Relaxed crystal structures

TiNbMo (Fmm2), relaxed in r2SCAN:
{"group": "Fmm2", "cell": {"a": 3.217, "b": 4.707, "c": 13.297}, "sites": [["Ti", "4a", 0, 0, 0], ["Nb", "4a", 0, 0, 0.321], ["Mo", "4a", 0, 0, 0.6585]]}
